Relaxed surfaces of YSn3Ag4Te8 (R-3m)

Miller indices refer to the conventional cell with roughly a = 8.6 Å, c = 21.1 Å. A slab's termination, or an adsorbate's site, needn't be the most stable one. Unless it was free, the lattice is the bulk crystal's, which may come from another functional.

A (01-12) slab (8 Ag, 6 Sn, 16 Te and 2 Y atoms), relaxed in r2SCAN with the first 16 atoms held:
32
Lattice="8.58 0 0 0 8.652 0 0 0 24.5093" pbc="T T F"
Sn 2.145 2.199 10.724
Sn 6.435 2.199 10.724
Te 4.29 4.401 10.688
Ag 2.145 6.525 10.724
Ag 6.435 6.525 10.724
Te 4.29 8.626 10.681
Te 0 4.423 10.767
Te 0 8.648 10.761
Te 2.099 6.566 13.742
Te 6.481 6.566 13.742
Ag 0 0.072 13.77
Sn 4.29 0.072 13.77
Te 2.099 2.229 13.798
Te 6.481 2.229 13.798
Ag 0 4.398 13.77
Y 4.29 4.398 13.77
Te 2.182 2.139 7.633
Te 6.398 2.139 7.633
Te 2.212 6.517 7.603
Te 6.368 6.517 7.603
Ag 4.29 0.027 7.823
Sn 0 4.423 7.819
Ag 4.29 4.358 7.782
Y 0 8.584 7.822
Ag 2.175 2.256 16.661
Ag 6.405 2.256 16.661
Te 0 4.297 16.71
Sn 2.065 6.58 16.667
Sn 6.515 6.58 16.667
Te 0 0.171 16.842
Te 4.29 0.183 16.786
Te 4.29 4.371 16.903

A (01-12) slab (8 Ag, 6 Sn, 16 Te and 2 Y atoms), relaxed in r2SCAN with the first 8 atoms held:
32
Lattice="8.58 0 0 0 8.652 0 0 0 27.5637" pbc="T T F"
Te 4.29 0.117 13.736
Te 4.29 4.545 13.742
Te 0 0.139 13.815
Sn 2.145 2.342 13.779
Sn 6.435 2.342 13.779
Te 0 4.567 13.822
Ag 2.145 6.668 13.779
Ag 6.435 6.668 13.779
Te 0 7.252 8.409
Te 2.203 6.805 10.274
Te 6.377 6.805 10.274
Te 2.229 2.418 10.635
Te 6.351 2.418 10.635
Y 0 0.39 10.839
Ag 4.29 0.171 10.9
Sn 0 4.423 10.904
Ag 4.29 4.681 10.899
Ag 0 0.423 16.736
Te 2.094 2.499 16.872
Te 6.486 2.499 16.872
Sn 4.29 0.475 16.979
Te 2.04 6.817 17.02
Te 6.54 6.817 17.02
Y 4.29 4.696 17.052
Ag 0 4.999 18.09
Ag 2.16 2.444 19.746
Ag 6.42 2.444 19.746
Sn 2.172 6.755 19.945
Sn 6.408 6.755 19.945
Te 4.29 0.531 19.957
Te 4.29 4.731 20.122
Te 0 3.896 20.6

A (11-20) slab (12 Ag, 9 Sn, 24 Te and 3 Y atoms), relaxed in r2SCAN:
48
Lattice="8.652 0 0 0.1432 12.1841 0 0 0 28.2612" pbc="T T F"
Sn 2.238 3.252 7.588
Te 2.118 6.138 7.643
Te 6.513 6.152 7.625
Ag 6.649 3.921 9.214
Sn 8.587 6.398 9.6
Te 0.295 2.581 9.689
Te 4.22 2.738 9.705
Y 4.34 6.199 9.721
Te 4.421 9.239 9.912
Te 0.153 9.283 9.993
Ag 4.435 12.08 10.055
Ag 0.169 12.068 10.154
Ag 2.318 9.051 11.862
Sn 6.579 9.059 11.917
Ag 6.557 2.981 11.991
Te 2.249 5.988 12.033
Te 6.485 6.024 12.026
Te 6.61 12.16 11.968
Sn 2.219 3.01 12.061
Te 2.356 12.113 12.066
Te 4.528 2.973 14.131
Te 8.624 3.032 14.131
Ag 4.349 6.013 14.131
Ag 8.709 6.059 14.131
Te 0.118 9.018 14.131
Te 4.333 9.025 14.131
Sn 4.485 12.086 14.131
Y 8.774 12.098 14.131
Sn 2.219 3.01 16.201
Te 2.249 5.988 16.229
Te 6.485 6.024 16.235
Te 2.356 12.113 16.195
Ag 6.557 2.981 16.27
Sn 6.579 9.059 16.344
Te 6.61 12.16 16.293
Ag 2.318 9.051 16.399
Ag 0.169 12.068 18.107
Ag 4.435 12.08 18.206
Te 4.421 9.239 18.349
Te 0.153 9.283 18.269
Y 4.34 6.199 18.54
Te 0.295 2.581 18.573
Te 4.22 2.738 18.556
Sn 8.587 6.398 18.661
Ag 6.649 3.921 19.047
Te 2.118 6.138 20.619
Te 6.513 6.152 20.636
Sn 2.238 3.252 20.673

A (11-23) slab (12 Ag, 9 Sn, 24 Te and 3 Y atoms), relaxed in r2SCAN with the first 16 atoms held:
48
Lattice="8.652 0 0 4.2544 14.2391 0 0 0 25.4399" pbc="T T F"
Ag 4.254 2.606 11.321
Ag 8.58 2.606 11.321
Ag 6.382 9.726 11.321
Sn 10.708 9.726 11.321
Te 2.086 0.697 12.194
Te 6.423 0.721 12.245
Te 4.258 7.803 12.272
Te 8.483 7.806 12.278
Sn 2.056 5.848 13.156
Ag 6.382 5.848 13.156
Sn 4.183 12.968 13.156
Y 8.509 12.968 13.156
Te 4.28 3.891 14.035
Te 8.505 3.894 14.041
Te 6.34 10.976 14.068
Te 10.677 11 14.119
Te 6.356 7.548 7.491
Sn 6.193 3.111 7.731
Te 8.319 1.184 8.029
Te 4.257 0.952 8.171
Te 10.786 8.427 8.503
Ag 4.902 9.551 8.615
Ag 7.819 9.42 8.81
Ag 1.948 1.976 9.393
Sn 8.653 6.514 9.564
Y 4.347 6.571 9.59
Sn 10.709 13.761 9.589
Ag 6.504 13.467 9.7
Te 4.383 11.683 10.196
Te 8.519 11.615 10.293
Te 6.384 4.374 10.437
Te 2.22 4.559 10.367
Sn 1.865 1.827 15.151
Ag 8.79 9.006 15.194
Ag 6.617 2.306 15.731
Te 6.574 7.366 15.667
Te 8.3 0.058 15.804
Te 4.115 0.045 15.997
Te 2.391 7.14 16.472
Y 8.438 5.328 16.65
Sn 3.862 4.743 16.718
Sn 7.094 11.824 16.681
Ag 11.532 11.575 16.753
Ag 4.612 8.937 16.864
Te 9.204 10.359 17.677
Te 1.783 3.175 17.798
Te 6.149 3.843 18.045
Te 5.017 11.159 18.386

A (02-21) slab (12 Ag, 9 Sn, 24 Te and 3 Y atoms), relaxed in r2SCAN with the first 20 atoms held:
48
Lattice="8.58 0 0 -4.29 14.4015 0 0 0 26.3575" pbc="T T F"
Te 4.29 1.247 11.325
Te -2.099 8.515 11.31
Te 2.099 8.515 11.31
Te 0 1.301 11.388
Ag 0 6.562 12.253
Y 4.29 6.562 12.253
Ag -2.145 13.763 12.253
Ag 2.145 13.763 12.253
Te 0 11.823 13.118
Te 2.099 4.609 13.196
Te 6.481 4.609 13.196
Te 4.29 11.877 13.181
Ag 0 2.642 14.083
Sn 4.29 2.642 14.083
Sn -2.145 9.843 14.083
Sn 2.145 9.843 14.083
Te 2.099 0.675 14.97
Te 6.481 0.675 14.97
Te 0 7.809 14.985
Te 4.29 7.862 15.048
Te 2.302 1.508 7.601
Te 6.278 1.508 7.601
Te 0 4.562 8.452
Ag 0 14.229 8.629
Y 4.29 14.286 8.796
Te -2.045 12.282 9.298
Te 2.045 12.282 9.298
Te 4.29 5.23 9.381
Ag -1.558 6.242 9.886
Ag 1.558 6.242 9.886
Sn 2.185 3.063 10.07
Sn 6.396 3.063 10.07
Ag 0 10.531 10.532
Sn 4.29 10.661 10.485
Ag 2.139 5.834 15.754
Ag 6.441 5.834 15.754
Y 0 13.132 16.021
Ag 4.29 13.17 16.191
Ag 4.29 10.246 16.464
Te 4.29 4.154 16.739
Te 0 4.176 16.853
Te -1.952 11.219 17.293
Te 1.952 11.219 17.293
Sn 2.083 1.992 17.547
Sn 6.497 1.992 17.547
Sn 0 9.079 17.665
Te 0 0.245 18.61
Te 4.29 0.381 18.683
